Relaxed crystal structures

Pb3SnSe4 (Pm-3m), relaxed in r2SCAN+rVV10:
{"group": "Pm-3m", "cell": {"a": 6.106}, "sites": [["Pb", "3c", 0, 0.5, 0.5], ["Sn", "1a", 0, 0, 0], ["Se", "1b", 0.5, 0.5, 0.5], ["Se", "3d", 0.5, 0, 0]]}

Pb3SnS4 (Pm-3m), relaxed in r2SCAN+rVV10:
{"group": "Pm-3m", "cell": {"a": 5.906}, "sites": [["Pb", "3c", 0, 0.5, 0.5], ["Sn", "1a", 0, 0, 0], ["S", "1b", 0.5, 0.5, 0.5], ["S", "3d", 0.5, 0, 0]]}

Pb3GeSe4 (Pm-3m), relaxed in r2SCAN+rVV10:
{"group": "Pm-3m", "cell": {"a": 6.033}, "sites": [["Pb", "3c", 0, 0.5, 0.5], ["Ge", "1a", 0, 0, 0], ["Se", "1b", 0.5, 0.5, 0.5], ["Se", "3d", 0.5, 0, 0]]}
